Relaxed point defects in MgSnLi2Se4 (P2/m)

Each is one defect in a periodic cell, named by the atoms that it adds and removes. Nearby atoms may have rearranged, and its site needn't be the most stable one. Unless it was free, the lattice is the bulk crystal's, which may come from another functional.

Se in place of one Mg atom (Li12Mg5Se25Sn6, charge +2), relaxed in r2SCAN+rVV10:
48
Lattice="6.6713 -7.7394 0.0054 -2.2008 -7.7394 6.4014 -4.4705 -7.7394 -6.4068" pbc="T T T"
Se -3.364 -9.639 -4.91
Se 0.051 -15.477 -4.828
Se -0.049 -11.589 -4.818
Li 1.081 -17.446 -3.16
Li 1.102 -9.676 -3.192
Li 1.079 -13.547 -3.138
Li -2.15 -11.73 -3.094
Li -2.214 -7.759 -3.141
Se -1.196 -17.417 -1.553
Se 2.219 -15.488 -1.59
Se -4.43 -11.626 -1.594
Se 2.25 -11.604 -1.613
Se 2.277 -7.745 -1.59
Se -1.158 -13.608 -1.517
Se -1.162 -9.697 -1.531
Se 5.566 -9.646 -1.494
Se -1.18 -5.777 -1.539
Mg 0 -19.298 -0.015
Sn -3.321 -17.435 0.003
Mg 0.008 -15.498 0.027
Sn 3.325 -13.564 0.005
Sn -3.311 -13.514 0.001
Mg 0.001 -11.61 -0.005
Sn -3.333 -9.657 -0.019
Sn 3.303 -9.708 -0.016
Mg -0.007 -7.72 -0.038
Sn 3.312 -5.784 -0.016
Mg 0.002 -3.92 0.004
Se 1.178 -17.442 1.531
Se -5.571 -13.572 1.485
Se 1.16 -13.522 1.523
Se 1.156 -9.61 1.507
Se 1.194 -5.8 1.544
Se -2.277 -15.475 1.579
Se -2.251 -11.616 1.602
Se 4.43 -11.594 1.583
Se -2.219 -7.732 1.578
Li 2.215 -15.461 3.134
Li 2.148 -11.486 3.082
Li -1.081 -9.682 3.133
Li -1.105 -13.547 3.187
Li -4.437 -11.609 3.194
Li 2.234 -7.738 3.199
Li -1.09 -5.782 3.152
Se 0.05 -11.63 4.806
Se -0.051 -7.743 4.815
Se 3.361 -13.58 4.904
Se -2.198 -7.74 6.396

Se in place of one Mg atom (Li12Mg5Se25Sn6, charge -2), relaxed in r2SCAN+rVV10:
48
Lattice="6.6713 -7.7394 0.0054 -2.2008 -7.7394 6.4014 -4.4705 -7.7394 -6.4068" pbc="T T T"
Se -3.333 -9.661 -4.866
Se 0.134 -15.664 -4.76
Se 3.1 -13.618 -4.804
Se 0.046 -11.489 -4.796
Li 1.083 -9.666 -3.253
Li 1.103 -17.462 -3.194
Li -2.242 -15.39 -3.219
Li 1.033 -13.588 -3.215
Li -2.195 -7.756 -3.182
Li -2.173 -11.737 -3.148
Se -4.517 -11.455 -1.663
Se 2.114 -7.861 -1.696
Se -1.203 -17.409 -1.572
Se -0.969 -13.551 -1.602
Se 2.241 -11.65 -1.585
Se -1.174 -5.763 -1.57
Se 2.242 -15.476 -1.549
Se -1.127 -9.663 -1.531
Se 5.558 -9.644 -1.507
Se 0.019 -23.126 0
Mg 0.006 -19.323 -0.023
Sn -3.32 -17.433 0.036
Mg 0 -15.485 0.014
Sn 3.324 -13.558 0.016
Sn -3.256 -13.513 -0.018
Mg -0.002 -11.61 -0.017
Sn -3.31 -9.705 -0.021
Sn 3.291 -9.651 -0.03
Mg -0.02 -7.707 -0.029
Sn 3.27 -5.824 0.001
Mg -0.001 -3.893 0.023
Se 1.174 -17.473 1.526
Se 1.098 -9.631 1.502
Se -2.168 -15.536 1.636
Se 1.148 -13.533 1.57
Se 4.39 -11.628 1.579
Se -2.135 -11.523 1.645
Se -2.236 -7.728 1.552
Se 0.988 -5.812 1.622
Li 2.076 -11.445 3.086
Li 2.197 -15.476 3.188
Li -1.101 -13.556 3.216
Li -4.374 -11.554 3.207
Li -1.083 -9.716 3.214
Li -1.043 -5.751 3.186
Se 3.603 -13.619 4.818
Se -0.022 -11.561 4.773
Se -0.087 -7.885 4.794

Se in place of one Mg atom (Li12Mg5Se25Sn6, charge -4), loosely relaxed in r2SCAN+rVV10:
48
Lattice="6.6713 -7.7394 0.0054 -2.2008 -7.7394 6.4014 -4.4705 -7.7394 -6.4068" pbc="T T T"
Se -3.518 -9.688 -4.795
Se 0.179 -15.488 -4.709
Se 0.155 -11.59 -4.674
Li 1.084 -17.466 -3.219
Li 1.069 -13.547 -3.227
Li -2.132 -11.744 -3.174
Li 4.351 -11.679 -3.235
Li 1.087 -9.678 -3.218
Li -2.216 -7.774 -3.207
Se -0.978 -17.405 -1.665
Se 2.036 -7.778 -1.745
Se 2.215 -15.478 -1.551
Se 2.14 -11.701 -1.649
Se -4.442 -11.593 -1.551
Se -1.167 -9.657 -1.563
Se -1.191 -5.723 -1.553
Se -1.074 -13.554 -1.544
Mg -0.016 -19.326 -0.016
Sn -3.281 -17.482 0.011
Mg -0.014 -15.514 0.007
Sn -3.29 -13.602 0.006
Sn 3.307 -13.502 0.013
Mg -0.014 -11.603 -0.005
Sn -3.335 -9.675 -0.013
Sn 3.24 -9.621 -0.012
Se 6.606 -7.764 -0.03
Mg -0.006 -7.701 -0.022
Sn 3.259 -5.767 -0.02
Mg -0.005 -3.893 0.035
Se -5.569 -13.604 1.547
Se 1.122 -13.556 1.544
Se -2.228 -7.731 1.538
Se 1.164 -17.461 1.565
Se 4.459 -11.702 1.629
Se -2.228 -11.58 1.596
Se 0.951 -9.665 1.573
Se -2.117 -15.36 1.695
Se 0.994 -5.828 1.658
Li 2.095 -11.431 3.113
Li 2.157 -15.436 3.205
Li -1.089 -13.531 3.247
Li -1.057 -9.652 3.223
Li 2.187 -7.771 3.189
Li -1.1 -5.776 3.187
Se -0.151 -11.615 4.686
Se 3.521 -13.558 4.796
Se -3.187 -9.563 4.792
Se -0.091 -7.661 4.755

Se in place of one Mg atom (Li12Mg5Se25Sn6, charge +1, atomic moments summing to 0.6 μB), loosely relaxed in r2SCAN+rVV10:
48
Lattice="6.6713 -7.7394 0.0054 -2.2008 -7.7394 6.4014 -4.4705 -7.7394 -6.4068" pbc="T T T"
Se -3.38 -9.639 -4.89
Se 0.075 -15.456 -4.808
Se -0.052 -11.585 -4.829
Li 1.073 -17.456 -3.159
Li 1.109 -9.663 -3.192
Li 1.081 -13.552 -3.143
Li -2.142 -11.746 -3.077
Li -2.219 -7.75 -3.149
Se -1.199 -17.417 -1.558
Se 2.222 -15.5 -1.573
Se -4.448 -11.585 -1.618
Se 2.215 -11.626 -1.622
Se -1.153 -9.691 -1.554
Se 2.248 -7.707 -1.615
Se -1.098 -13.592 -1.524
Se -1.177 -5.773 -1.549
Se -1.046 -1.904 -1.529
Mg 0.011 -19.304 -0.018
Sn -3.332 -17.409 0.004
Mg 0.005 -15.494 0.032
Sn -3.303 -13.515 -0.004
Sn 3.311 -13.543 0.005
Mg 0.002 -11.609 -0.006
Sn -3.324 -9.677 -0.028
Sn 3.29 -9.707 -0.019
Mg -0.001 -7.725 -0.045
Sn 3.319 -5.81 -0.026
Mg -0.008 -3.915 0.006
Se 1.043 -21.315 1.521
Se 1.175 -17.447 1.541
Se 1.151 -13.528 1.547
Se 1.095 -9.627 1.517
Se -2.247 -15.513 1.605
Se -2.215 -11.594 1.611
Se 4.448 -11.637 1.608
Se -2.222 -7.721 1.563
Se 1.196 -5.803 1.551
Li 2.217 -15.47 3.142
Li 2.139 -11.472 3.069
Li -1.081 -9.672 3.141
Li -1.109 -13.558 3.189
Li -4.437 -11.609 3.194
Li 2.233 -7.74 3.2
Li -1.077 -5.768 3.154
Se 0.052 -11.633 4.82
Se -0.075 -7.763 4.797
Se 3.376 -13.581 4.885
Se -2.195 -7.74 6.393

Se in place of one Mg atom (Li12Mg5Se25Sn6, charge -1, atomic moments summing to 0.7 μB), relaxed in r2SCAN+rVV10:
48
Lattice="6.6713 -7.7394 0.0054 -2.2008 -7.7394 6.4014 -4.4705 -7.7394 -6.4068" pbc="T T T"
Se -3.365 -9.638 -4.881
Se 3.085 -13.614 -4.812
Se -0.02 -11.537 -4.831
Li 1.08 -17.436 -3.182
Li -2.23 -15.415 -3.197
Li 1.049 -13.583 -3.185
Li 1.101 -9.673 -3.227
Li -2.197 -7.75 -3.172
Li -2.157 -11.744 -3.094
Se -4.512 -11.466 -1.676
Se -1.209 -17.409 -1.568
Se -0.963 -13.563 -1.591
Se 2.238 -11.632 -1.595
Se 2.182 -7.777 -1.647
Se -1.177 -5.771 -1.563
Se 2.246 -15.491 -1.547
Se -1.129 -9.676 -1.54
Se 5.562 -9.65 -1.509
Se 0.02 -23.147 0.022
Mg 0.007 -19.317 -0.03
Sn -3.329 -17.403 0.026
Mg 0.006 -15.489 0.021
Sn 3.319 -13.562 0.01
Sn -3.26 -13.516 -0.023
Mg 0.002 -11.615 -0.016
Sn -3.312 -9.705 -0.025
Sn 3.301 -9.675 -0.032
Mg -0.017 -7.718 -0.036
Sn 3.287 -5.807 -0.005
Mg -0.007 -3.893 0.005
Se 1.177 -17.473 1.53
Se 1.112 -9.632 1.501
Se -2.167 -15.578 1.649
Se 1.156 -13.531 1.568
Se 4.417 -11.636 1.582
Se -2.138 -11.521 1.637
Se 4.548 -7.852 1.605
Se -2.227 -7.717 1.554
Se 1.081 -5.804 1.584
Li 2.112 -11.457 3.08
Li 2.213 -15.484 3.164
Li -1.124 -13.558 3.186
Li -4.366 -11.552 3.211
Li -1.094 -9.709 3.185
Li -1.057 -5.751 3.19
Se 0.021 -11.611 4.803
Se -0.135 -7.87 4.78
Se 3.49 -13.61 4.855

Se in place of one Mg atom (Li12Mg5Se25Sn6, charge -3, atomic moments summing to 0.7 μB), loosely relaxed in r2SCAN+rVV10:
48
Lattice="6.6713 -7.7394 0.0054 -2.2008 -7.7394 6.4014 -4.4705 -7.7394 -6.4068" pbc="T T T"
Se -3.574 -9.659 -4.811
Se 0.146 -15.405 -4.745
Se 0.088 -11.634 -4.716
Li 1.056 -17.445 -3.216
Li 1.077 -13.534 -3.22
Li -2.132 -11.739 -3.154
Li 4.344 -11.678 -3.228
Li 1.077 -9.659 -3.225
Li -2.224 -7.772 -3.215
Se 2.125 -11.708 -1.651
Se 2.091 -7.715 -1.7
Se -0.972 -17.423 -1.645
Se 2.224 -15.478 -1.555
Se -4.418 -11.607 -1.56
Se -1.16 -9.667 -1.566
Se -1.119 -13.574 -1.528
Se -1.195 -5.734 -1.542
Mg -0.009 -19.326 -0.011
Sn -3.284 -17.446 0.015
Mg -0.004 -15.516 0.003
Sn -3.31 -13.574 0.013
Sn 3.309 -13.508 0.02
Mg -0.02 -11.602 0.002
Sn -3.333 -9.674 -0.01
Sn 3.237 -9.661 0.003
Se 6.593 -7.801 -0.023
Mg -0.015 -7.712 -0.025
Sn 3.289 -5.781 -0.033
Mg -0.017 -3.885 0.028
Se -5.539 -13.585 1.508
Se 1.116 -13.55 1.522
Se -2.244 -7.734 1.539
Se 1.165 -17.445 1.57
Se -2.246 -11.591 1.588
Se 0.944 -9.655 1.587
Se 1.097 -5.817 1.596
Se -2.128 -15.346 1.681
Se 4.473 -11.743 1.652
Li 2.124 -11.432 3.113
Li 2.168 -15.442 3.191
Li -1.091 -13.545 3.24
Li -1.039 -9.66 3.233
Li 2.195 -7.799 3.2
Li -1.094 -5.779 3.171
Se -0.097 -11.689 4.727
Se -3.131 -9.571 4.788
Se -0.093 -7.59 4.754
Se 3.433 -13.58 4.853

Li in place of one Se atom (Li13Mg6Se23Sn6, charge +1), loosely relaxed in r2SCAN+rVV10:
48
Lattice="6.6713 -7.7394 0.0054 -2.2008 -7.7394 6.4014 -4.4705 -7.7394 -6.4068" pbc="T T T"
Mg 2.162 -15.499 -6.348
Se -3.29 -9.672 -4.883
Se -0.092 -11.61 -4.753
Se -3.239 -5.77 -4.656
Li -1.093 -5.74 -3.315
Li 1.051 -17.42 -3.155
Li 1.058 -9.669 -3.151
Li -2.495 -8.117 -3.208
Li -2.242 -15.522 -3.135
Li 1.09 -13.553 -3.109
Li -2.285 -11.629 -3.14
Se 2.138 -15.598 -1.671
Se 2.125 -11.479 -1.638
Se -4.479 -15.471 -1.512
Se -1.193 -13.499 -1.53
Se -4.469 -11.619 -1.483
Se 2.179 -7.737 -1.522
Se -1.177 -2.107 -1.521
Se -1.183 -17.385 -1.427
Se -1.19 -9.549 -1.421
Sn 3.613 -13.54 -0.204
Sn -3.329 -17.438 0.012
Mg 0.016 -15.383 -0.03
Sn -3.34 -13.523 -0.005
Mg 0.033 -11.618 0.024
Sn 3.294 -5.821 0.049
Mg -0.031 -19.328 0.104
Sn 3.335 -9.766 0.063
Sn -3.389 -9.587 0.069
Mg 0.039 -3.756 0.145
Mg 0.071 -7.972 0.275
Se 1.387 -13.534 1.355
Se 1.007 -5.823 1.441
Se 1.073 -17.294 1.523
Se 4.404 -7.736 1.615
Se -2.208 -15.371 1.71
Se -2.213 -11.65 1.672
Se 4.554 -11.51 1.699
Se 1.212 -9.771 1.665
Se -2.178 -7.837 1.723
Li -0.39 -13.612 3.016
Li 1.881 -18.912 3.123
Li 2.289 -15.456 3.22
Li 2.342 -11.656 3.229
Li -1.125 -9.672 3.224
Li -1.207 -5.779 3.227
Se -0.03 -11.67 4.821
Se 3.332 -13.565 4.994

Li in place of one Se atom (Li13Mg6Se23Sn6, charge +3), loosely relaxed in r2SCAN+rVV10:
48
Lattice="6.6713 -7.7394 0.0054 -2.2008 -7.7394 6.4014 -4.4705 -7.7394 -6.4068" pbc="T T T"
Mg 2.195 -15.467 -6.374
Se -3.327 -9.64 -4.856
Se -0.02 -15.498 -4.759
Se -0.065 -11.589 -4.757
Li 1.101 -13.541 -3.195
Li -2.27 -11.621 -3.201
Li 1.06 -9.636 -3.224
Li -2.297 -8.204 -3.221
Li 1.043 -17.369 -3.134
Se -4.463 -15.497 -1.576
Se 2.387 -15.384 -1.602
Se -1.177 -13.494 -1.567
Se 2.372 -11.713 -1.554
Se -4.473 -11.567 -1.614
Se -1.17 -17.385 -1.475
Se 2.201 -7.849 -1.532
Se -1.138 -2.051 -1.505
Se -1.125 -9.605 -1.433
Mg -0.061 -15.401 -0.057
Sn -3.363 -13.525 -0.125
Mg -0.034 -19.305 0.03
Sn -3.342 -17.421 0.023
Mg -0.009 -11.599 0.001
Sn -3.378 -9.67 0.02
Sn 3.335 -5.83 0.044
Sn 3.379 -9.714 0.065
Mg 0.117 -3.729 0.116
Sn 3.131 -13.555 0.227
Mg 0.145 -7.995 0.221
Se 1.052 -5.836 1.383
Se 1.09 -17.252 1.458
Se 1.022 -13.522 1.545
Se -5.479 -13.458 1.552
Se 4.525 -11.716 1.559
Se -2.255 -11.571 1.644
Se 1.245 -9.812 1.631
Se -2.203 -7.681 1.562
Se -2.262 -15.368 1.689
Li -3.429 -13.427 2.847
Li 1.994 -18.792 3.094
Li -1.04 -9.749 3.241
Li 2.234 -7.795 3.238
Li 2.25 -15.496 3.277
Li -0.59 -13.718 3.304
Li 2.272 -11.624 3.318
Li -1.085 -5.828 3.274
Se -0.008 -11.652 4.832
Se 3.294 -13.572 4.94

Li in place of one Se atom (Li13Mg6Se23Sn6, charge -1), loosely relaxed in r2SCAN+rVV10:
48
Lattice="6.6713 -7.7394 0.0054 -2.2008 -7.7394 6.4014 -4.4705 -7.7394 -6.4068" pbc="T T T"
Mg 2.17 -15.486 -6.336
Se -3.307 -9.686 -4.866
Se -0.072 -11.597 -4.781
Se -3.273 -5.799 -4.647
Li -1.122 -5.85 -3.276
Li 1.056 -17.391 -3.161
Li -2.26 -15.497 -3.154
Li 1.094 -9.65 -3.159
Li -2.517 -8.181 -3.164
Li 1.077 -13.56 -3.13
Li -2.272 -11.583 -3.106
Se 2.086 -15.509 -1.722
Se -4.574 -11.752 -1.575
Se 2.172 -11.508 -1.63
Se -0.981 -9.505 -1.563
Se -1.192 -17.372 -1.495
Se -4.472 -15.488 -1.492
Se -1.192 -13.481 -1.536
Se 5.489 -9.808 -1.521
Se 2.137 -7.709 -1.526
Sn 3.637 -13.603 -0.238
Sn -3.324 -17.427 0.004
Mg 0.026 -15.415 -0.031
Sn -3.361 -13.485 0.001
Mg 0.024 -11.597 -0.005
Sn 3.328 -9.749 0.044
Sn 3.299 -5.812 0.034
Mg -0.027 -19.291 0.08
Sn -3.374 -9.597 0.053
Mg 0.069 -7.967 0.242
Mg 0.035 -3.758 0.15
Se 1.407 -13.534 1.353
Se 0.994 -5.839 1.448
Se 0.893 -17.317 1.581
Se -2.233 -15.383 1.62
Se 4.412 -7.76 1.613
Se 4.54 -11.491 1.669
Se 1.202 -9.78 1.656
Se -2.143 -11.804 1.808
Se -2.078 -7.725 1.752
Li -0.443 -13.577 2.964
Li 1.921 -18.903 3.075
Li 2.288 -15.477 3.12
Li 2.362 -11.666 3.217
Li -1.156 -9.665 3.179
Li -1.203 -5.791 3.219
Se -0.058 -11.614 4.82
Se 3.367 -13.539 4.992

Li in place of one Se atom (Li13Mg6Se23Sn6, charge -3), loosely relaxed in r2SCAN+rVV10:
48
Lattice="6.6713 -7.7394 0.0054 -2.2008 -7.7394 6.4014 -4.4705 -7.7394 -6.4068" pbc="T T T"
Se -0.052 -11.552 -4.841
Se -3.375 -9.749 -4.812
Se 0.037 -15.597 -4.67
Se 3.15 -13.675 -4.555
Li 2.274 -15.685 -3.519
Li 0.576 -17.922 -3.248
Li 0.985 -13.153 -3.216
Li -2.215 -3.867 -3.177
Li -2.21 -15.456 -3.131
Li -2.21 -11.579 -3.06
Li 1.137 -9.676 -3.146
Li -1.687 -7.566 -3.044
Se -4.637 -11.567 -1.734
Se -0.878 -13.575 -1.569
Se 2.194 -11.511 -1.594
Se -0.982 -9.598 -1.613
Se -0.902 -5.745 -1.587
Se -1.111 -17.337 -1.477
Se 5.54 -9.642 -1.47
Se 2.273 -7.701 -1.492
Sn 3.255 -13.831 -0.183
Sn -3.36 -17.317 0.016
Sn -3.313 -13.468 -0.029
Mg 0.03 -11.598 0.007
Sn 3.324 -9.738 0.003
Sn -3.372 -9.526 -0.038
Mg 0.006 -7.74 0.038
Sn 3.322 -5.771 0.039
Mg -0.011 -3.898 0.026
Mg 0.032 -19.31 0.081
Mg -0.079 -15.47 0.22
Se 4.353 -11.81 1.452
Se -2.161 -11.41 1.574
Se 1.183 -9.703 1.563
Se 1.199 -5.839 1.595
Se 1.003 -17.445 1.666
Se -2.199 -15.581 1.653
Se 1.016 -13.581 1.665
Se -2.063 -7.648 1.749
Li -1.113 -13.393 3.136
Li 2.152 -11.711 3.148
Li -1.175 -9.627 3.146
Li 2.248 -15.484 3.164
Li -1.117 -5.756 3.24
Se -0.082 -7.896 4.766
Se 0.062 -11.556 4.894
Se 3.336 -13.493 4.99
Mg 4.463 -15.467 6.389

Li in place of one Se atom (Li13Mg6Se23Sn6, charge +2, atomic moments summing to 0.6 μB), loosely relaxed in r2SCAN+rVV10:
48
Lattice="6.6713 -7.7394 0.0054 -2.2008 -7.7394 6.4014 -4.4705 -7.7394 -6.4068" pbc="T T T"
Mg 2.176 -15.493 -6.352
Se -3.292 -9.658 -4.872
Se -0.044 -15.49 -4.769
Se -0.083 -11.596 -4.751
Li -1.13 -5.69 -3.443
Li 1.075 -17.408 -3.163
Li 1.093 -13.545 -3.165
Li -2.276 -11.62 -3.163
Li 1.065 -9.681 -3.165
Li -2.411 -8.12 -3.232
Li -2.234 -15.531 -3.141
Se 2.241 -15.506 -1.632
Se -1.184 -13.493 -1.551
Se 2.217 -11.577 -1.589
Se -1.174 -17.389 -1.453
Se -4.469 -15.487 -1.526
Se -4.474 -11.6 -1.533
Se 2.191 -7.784 -1.516
Se -1.165 -2.102 -1.517
Se -1.169 -9.561 -1.425
Sn -3.333 -13.531 -0.052
Sn -3.314 -17.437 0.021
Mg -0.02 -15.391 -0.041
Sn 3.364 -13.539 0.044
Mg 0.008 -11.602 0.017
Mg -0.036 -19.318 0.082
Sn 3.366 -9.735 0.073
Sn -3.384 -9.635 0.064
Sn 3.317 -5.824 0.066
Mg 0.081 -3.739 0.136
Mg 0.101 -7.985 0.264
Se 1.024 -5.828 1.414
Se 1.077 -17.275 1.499
Se 1.226 -13.527 1.455
Se 4.534 -11.599 1.646
Se -2.221 -15.363 1.713
Se -5.447 -13.483 1.679
Se -2.226 -11.599 1.651
Se 1.23 -9.788 1.663
Se -2.203 -7.768 1.658
Li 1.898 -18.872 3.109
Li -0.481 -13.679 3.145
Li 2.26 -15.473 3.25
Li -1.084 -9.68 3.225
Li 2.303 -11.655 3.276
Li -1.152 -5.803 3.265
Se -0.013 -11.665 4.827
Se 3.321 -13.575 4.986

Li in place of one Se atom (Li13Mg6Se23Sn6, charge -2, atomic moments summing to 0.6 μB), loosely relaxed in r2SCAN+rVV10:
48
Lattice="6.6713 -7.7394 0.0054 -2.2008 -7.7394 6.4014 -4.4705 -7.7394 -6.4068" pbc="T T T"
Se -0.048 -11.529 -4.833
Se -3.383 -9.747 -4.827
Se 0.018 -15.588 -4.693
Se 3.142 -13.653 -4.571
Li 2.257 -15.678 -3.546
Li 0.556 -17.948 -3.242
Li 0.977 -13.162 -3.224
Li -2.22 -15.459 -3.145
Li -2.23 -11.598 -3.092
Li 1.134 -9.646 -3.148
Li -1.732 -7.515 -3.099
Li -2.206 -3.904 -3.142
Se -4.573 -11.469 -1.673
Se -0.897 -13.547 -1.583
Se 2.175 -11.474 -1.631
Se -1.122 -9.57 -1.57
Se -0.931 -5.75 -1.58
Se -1.123 -17.329 -1.487
Se 5.532 -9.645 -1.483
Se 2.289 -7.698 -1.495
Sn 3.215 -13.844 -0.212
Sn -3.378 -17.325 0.004
Sn -3.316 -13.517 -0.029
Mg 0.048 -11.624 0.021
Sn 3.333 -9.748 -0.001
Mg 0.015 -7.71 0.045
Mg -0.017 -3.896 0.018
Mg 0.027 -19.305 0.065
Sn -3.266 -9.64 0.12
Sn 3.339 -5.769 0.056
Mg -0.103 -15.422 0.166
Se 4.344 -11.846 1.441
Se 1.173 -9.695 1.543
Se 1.103 -17.381 1.579
Se -2.122 -11.475 1.649
Se 1.203 -5.823 1.601
Se -2.183 -15.619 1.661
Se 1.019 -13.577 1.651
Se -2.098 -7.676 1.726
Li 2.139 -11.704 3.146
Li 2.266 -15.424 3.211
Li -1.074 -13.512 3.207
Li -1.138 -9.628 3.164
Li -1.081 -5.741 3.254
Se -0.075 -7.879 4.757
Se 0.055 -11.573 4.891
Se 3.338 -13.49 4.97
Mg 4.465 -15.466 6.372

Mg in place of one Se atom (Li12Mg7Se23Sn6, charge +2), relaxed in r2SCAN+rVV10:
48
Lattice="6.6713 -7.7394 0.0054 -2.2008 -7.7394 6.4014 -4.4705 -7.7394 -6.4068" pbc="T T T"
Mg 2.194 -15.502 -6.346
Se -3.247 -9.632 -4.911
Se -0.114 -11.623 -4.786
Se -3.204 -5.598 -4.531
Li 3.684 -11.015 -3.31
Li -2.249 -15.518 -3.155
Li 0.908 -9.626 -3.18
Li -2.385 -8.006 -3.247
Li 1.028 -17.491 -3.125
Li 1.089 -13.59 -3.143
Li -2.257 -11.593 -3.087
Mg -1.04 -5.167 -2.99
Se 2.153 -15.608 -1.708
Se -1.192 -2.484 -1.659
Se 2.04 -11.522 -1.617
Se -4.484 -15.47 -1.465
Se -1.218 -13.522 -1.534
Se -4.486 -11.647 -1.47
Se 2.288 -7.855 -1.49
Se -1.225 -17.364 -1.398
Se -1.197 -9.543 -1.445
Sn -3.461 -17.652 -0.173
Sn 3.613 -13.576 -0.247
Mg 0.028 -15.304 -0.062
Mg 0.018 -11.595 0.016
Sn -3.415 -9.575 0.036
Mg -0.034 -19.285 0.112
Sn -3.31 -13.523 0.069
Sn 3.345 -9.851 0.053
Sn 3.329 -5.923 0.075
Mg 0.069 -3.812 0.236
Mg 0.096 -8.005 0.253
Se 1.427 -13.49 1.315
Se 1.02 -17.164 1.469
Se -2.184 -11.471 1.542
Se 1.062 -5.868 1.463
Se 4.485 -7.833 1.59
Se 4.554 -11.584 1.697
Se 1.241 -9.773 1.686
Se -2.178 -7.776 1.657
Se -2.235 -15.067 2.034
Li -0.22 -13.91 3.022
Li 2.353 -15.449 3.157
Li 2.32 -11.719 3.174
Li -1.098 -9.636 3.18
Li -1.16 -5.818 3.244
Se -0.085 -11.838 4.755
Se 3.35 -13.608 5.021

Mg in place of one Se atom (Li12Mg7Se23Sn6, charge +4), loosely relaxed in r2SCAN+rVV10:
48
Lattice="6.6713 -7.7394 0.0054 -2.2008 -7.7394 6.4014 -4.4705 -7.7394 -6.4068" pbc="T T T"
Mg -4.327 -7.539 -6.165
Se -3.272 -9.63 -4.909
Se -0.068 -11.606 -4.785
Li 3.544 -10.996 -3.306
Li 0.816 -9.485 -3.316
Li -2.316 -8.022 -3.27
Li 1.057 -13.559 -3.208
Li 1.016 -17.45 -3.086
Li -2.221 -11.578 -3.147
Se -1.198 -2.697 -1.733
Se 2.335 -15.392 -1.63
Se -1.186 -13.519 -1.581
Se -4.481 -11.608 -1.578
Se -4.471 -15.484 -1.458
Se 2.198 -11.765 -1.453
Se -1.139 -9.559 -1.506
Se 2.361 -8.003 -1.508
Se -1.219 -17.351 -1.43
Sn -3.435 -17.649 -0.138
Sn -3.404 -9.607 -0.064
Mg -0.033 -19.251 0.048
Mg -0.067 -15.324 -0.042
Sn -3.287 -13.493 -0.036
Mg -0.001 -11.552 -0.046
Sn 3.424 -9.85 0.086
Sn 3.388 -5.95 0.065
Sn 3.145 -13.594 0.23
Mg 0.18 -8.038 0.169
Mg 0.143 -3.834 0.183
Se 1.07 -17.142 1.421
Se -2.15 -11.379 1.437
Se 1.116 -5.904 1.388
Se -2.178 -7.681 1.512
Se 1.032 -13.462 1.566
Se 4.538 -11.755 1.618
Se 4.552 -7.883 1.607
Se 1.275 -9.794 1.661
Se 1.253 -21.01 1.752
Se -2.304 -14.987 2.03
Li 2.336 -15.545 3.226
Mg -3.286 -12.766 3.197
Li 2.221 -7.784 3.225
Li -0.408 -13.987 3.342
Li 2.278 -11.665 3.288
Li -1.053 -9.745 3.297
Li -1.029 -5.898 3.268
Se -0.014 -11.804 4.767
Se 3.358 -13.645 5.001

Mg in place of one Se atom (Li12Mg7Se23Sn6, charge -2), loosely relaxed in r2SCAN+rVV10:
48
Lattice="6.6713 -7.7394 0.0054 -2.2008 -7.7394 6.4014 -4.4705 -7.7394 -6.4068" pbc="T T T"
Se -0.108 -11.557 -4.782
Se -3.331 -9.681 -4.824
Se -3.352 -5.871 -4.751
Se -0.022 -15.308 -4.688
Li -2.886 -7.92 -3.307
Li 1.047 -17.434 -3.19
Li -2.41 -11.663 -3.225
Li 1.02 -13.553 -3.072
Li 1.158 -9.609 -3.108
Mg -0.324 -6.611 -2.742
Se -1.069 -8.893 -1.796
Se 2.039 -11.622 -1.703
Se 2.01 -7.343 -1.73
Se 2.051 -15.599 -1.612
Se -4.608 -11.755 -1.597
Se -1.184 -17.364 -1.55
Se -4.468 -15.467 -1.508
Se -1.233 -13.267 -1.447
Sn 3.629 -13.588 -0.239
Sn -3.354 -17.416 -0.014
Mg 0.04 -15.474 -0.024
Sn 3.291 -9.717 0
Mg 6.587 -7.751 0.025
Mg -0.049 -19.317 0.068
Sn -3.418 -13.491 0.051
Mg 0.198 -11.806 0.138
Sn -3.33 -9.632 0.055
Sn 3.319 -5.781 0.073
Mg -0.01 -3.678 0.151
Mg 0.073 -7.978 0.332
Se -2.167 -15.515 1.387
Se 1.465 -13.68 1.373
Se 1.02 -5.831 1.465
Se 0.991 -17.416 1.585
Se 4.542 -11.543 1.664
Se 0.898 -9.913 1.731
Se -2.128 -7.676 1.735
Se -2.253 -12.125 2.179
Li -0.058 -13.064 3.064
Li 2.001 -19.076 3.167
Li 2.289 -15.559 3.165
Li 2.492 -11.55 3.203
Li -1.237 -9.748 3.165
Li 2.168 -7.837 3.2
Li -1.222 -5.766 3.196
Se -3.244 -9.724 4.805
Se 3.292 -13.504 4.958
Se -0.068 -11.549 4.967
